Relaxed crystal structures

Co5Pt (Cmmm), relaxed in r2SCAN:
{"group": "Cmmm", "cell": {"a": 3.607, "b": 10.827, "c": 3.607}, "sites": [["Pt", "2a", 0, 0, 0], ["Co", "2c", 0.5, 0, 0.5], ["Co", "4i", 0, 0.328, 0], ["Co", "4j", 0, 0.1725, 0.5]]}
